Relaxed surfaces of ScLuVFe3 (Cmc21)

Miller indices refer to the conventional cell with roughly a = 5.2 Å, b = 8.9 Å, c = 8.3 Å. A slab's termination, or an adsorbate's site, needn't be the most stable one. Unless it was free, the lattice is the bulk crystal's, which may come from another functional.

A (110) slab (18 Fe, 6 Lu, 6 Sc and 6 V atoms, net moment 19.7 μB), relaxed in r2SCAN:
36
Lattice="5.0953 0 0 0 8.4526 0 0 0 27.1778" pbc="T T F"
Lu 2.639 4.673 7.518
Sc 2.629 8.007 7.613
Fe 0.112 6.378 7.829
V 1.059 2.102 8.328
Fe 3.656 2.11 8.561
Fe 5.09 0.017 9.146
Fe 0.006 4.207 9.134
Fe 1.392 6.331 9.81
V 3.867 6.334 9.822
Lu 2.523 0.513 10.623
Sc 2.548 3.714 10.586
Fe 5.046 2.115 10.653
Lu 0.092 4.738 12.071
Fe 2.67 6.336 12.071
Sc 0.07 7.932 12.082
Fe 1.299 2.113 12.901
V 3.854 2.116 12.87
Fe 2.634 4.222 13.588
Fe 2.634 8.449 13.59
V 1.413 6.342 14.307
Fe 3.968 6.339 14.277
Lu 0.08 0.512 15.106
Fe 2.597 2.109 15.107
Sc 0.102 3.706 15.096
Fe 0.221 6.341 16.525
Lu 2.744 4.739 16.554
Sc 2.719 7.94 16.592
V 1.401 2.108 17.355
Fe 3.875 2.104 17.368
Fe 0.177 4.244 18.032
Fe 0.166 8.434 18.044
Fe 1.611 6.336 18.617
V 4.208 6.328 18.849
Fe 0.06 2.152 19.349
Sc 2.638 3.781 19.564
Lu 2.628 0.446 19.66

A (010) slab (18 Fe, 6 Lu, 6 Sc and 6 V atoms, net moment 20.1 μB), relaxed in r2SCAN:
36
Lattice="5.1806 0 0 0 8.4526 0 0 0 26.8932" pbc="T T F"
Lu 0 0.396 7.506
Sc 0 3.825 7.611
V 2.59 2.178 7.796
Fe 1.282 6.332 8.398
Fe 3.898 6.332 8.398
Fe 2.59 8.439 9.04
Fe 2.59 4.247 9.073
Fe 1.267 2.105 9.789
Fe 3.913 2.105 9.789
Lu 0 4.729 10.504
V 2.59 6.339 10.514
Sc 0 7.949 10.461
Lu 2.59 0.514 12.006
V 0 2.105 12.005
Sc 2.59 3.7 12.011
Fe 1.287 6.339 12.682
Fe 3.894 6.339 12.682
Fe 0 8.442 13.436
Fe 0 4.216 13.458
Fe 1.287 2.112 14.211
Fe 3.894 2.112 14.211
Lu 2.59 4.741 14.887
V 0 6.331 14.888
Sc 2.59 7.927 14.882
Lu 0 0.503 16.389
V 2.59 2.113 16.379
Sc 0 3.722 16.432
Fe 1.267 6.332 17.104
Fe 3.913 6.332 17.104
Fe 2.59 0.02 17.82
Fe 2.59 4.213 17.853
Fe 1.282 2.105 18.495
Fe 3.898 2.105 18.495
V 2.59 6.405 19.097
Sc 0 8.052 19.282
Lu 0 4.622 19.388

A (001) slab (24 Fe, 8 Lu, 8 Sc and 8 V atoms, net moment 25.6 μB), relaxed in r2SCAN with the first 26 atoms held:
48
Lattice="5.1806 0 0 0 8.7755 0 0 0 32.1453" pbc="T T F"
Fe 2.59 4.385 11.846
Fe 0 8.773 11.846
Lu 0 2.966 12.363
Lu 2.59 7.353 12.363
Fe 1.283 0.792 13.963
Fe 3.898 0.792 13.963
V 2.59 2.961 13.965
Fe 1.308 5.18 13.963
Fe 3.873 5.18 13.963
V 0 7.349 13.965
Sc 0 2.949 15.557
Sc 2.59 7.337 15.557
Fe 0 0.002 16.073
Fe 2.59 4.39 16.073
Lu 2.59 1.422 16.589
Lu 0 5.81 16.589
V 0 1.427 18.191
Fe 1.308 3.596 18.189
Fe 3.873 3.596 18.189
V 2.59 5.815 18.191
Fe 1.283 7.984 18.189
Fe 3.898 7.984 18.189
Sc 2.59 1.439 19.784
Sc 0 5.827 19.784
Fe 2.59 4.385 20.299
Fe 0 8.773 20.299
Fe 0 8.679 7.929
Lu 2.59 1.435 8.112
Lu 0 5.619 8.14
V 0 1.509 9.666
V 2.59 5.792 9.659
Fe 1.302 3.627 9.808
Fe 3.878 3.627 9.808
Fe 1.287 7.958 9.768
Fe 3.893 7.958 9.768
Sc 2.59 1.455 11.302
Sc 0 5.822 11.31
Lu 0 2.95 20.829
Lu 2.59 7.356 20.816
Fe 1.301 0.773 22.363
Fe 3.88 0.773 22.363
Fe 1.293 5.212 22.373
Fe 3.888 5.212 22.373
V 2.59 2.891 22.485
V 0 7.388 22.52
Sc 0 3.151 23.946
Sc 2.59 7.495 23.933
Fe 2.59 4.556 24.211

A (130) slab (30 Fe, 10 Lu, 10 Sc and 10 V atoms, net moment 32.6 μB), relaxed in r2SCAN:
60
Lattice="8.4526 0 0 0 8.9241 0 0 0 28.0689" pbc="T T F"
V 2.123 8.71 7.802
Fe 6.372 0.542 7.868
Lu 4.676 2.855 8.747
Sc 8.011 2.782 8.863
Lu 0.446 6.065 8.86
Sc 3.759 6.12 8.979
Fe 6.318 7.391 9.064
Fe 4.238 8.919 9.072
Fe 8.441 8.913 9.069
Fe 2.116 1.514 9.203
Fe 6.341 5.096 10.123
V 2.116 3.782 10.207
V 6.33 0.73 10.274
Fe 2.108 8.153 10.298
Fe 6.336 2.91 11.368
Fe 4.232 4.414 11.406
Fe 8.441 4.419 11.398
Sc 3.716 1.477 11.504
Fe 2.108 5.919 11.487
Lu 4.748 7.362 11.506
Sc 7.94 7.352 11.462
Lu 0.513 1.473 11.55
Fe 6.34 0.65 12.742
V 6.345 5.103 12.727
Fe 2.117 3.699 12.794
V 2.113 8.119 12.8
Lu 4.742 2.869 13.997
Sc 7.928 2.881 14.008
Fe 6.347 7.314 13.988
Fe 4.221 8.833 14.04
Fe 8.448 8.819 14.029
Fe 2.12 1.414 14.08
Sc 3.702 5.846 14.061
Lu 0.516 5.858 14.072
V 6.339 0.608 15.269
V 2.118 3.624 15.342
Fe 6.343 5.028 15.275
Fe 2.113 8.077 15.326
Lu 4.739 7.255 16.519
Lu 0.522 1.366 16.563
Sc 3.714 1.376 16.607
Fe 6.334 2.809 16.582
Sc 7.942 7.25 16.565
Fe 0.006 4.313 16.663
Fe 4.215 4.309 16.671
Fe 2.11 5.818 16.701
Fe 6.334 0.575 17.771
V 2.104 7.998 17.795
Fe 2.115 3.632 17.946
V 6.343 4.945 17.862
Fe 6.343 7.214 18.866
Fe 2.092 1.337 19.005
Fe 0.011 8.732 18.997
Fe 4.214 8.738 19
Sc 7.985 2.608 19.09
Lu 4.672 2.663 19.209
Sc 3.785 5.946 19.206
Lu 0.45 5.873 19.322
Fe 2.146 8.186 20.2
V 6.35 0.017 20.266
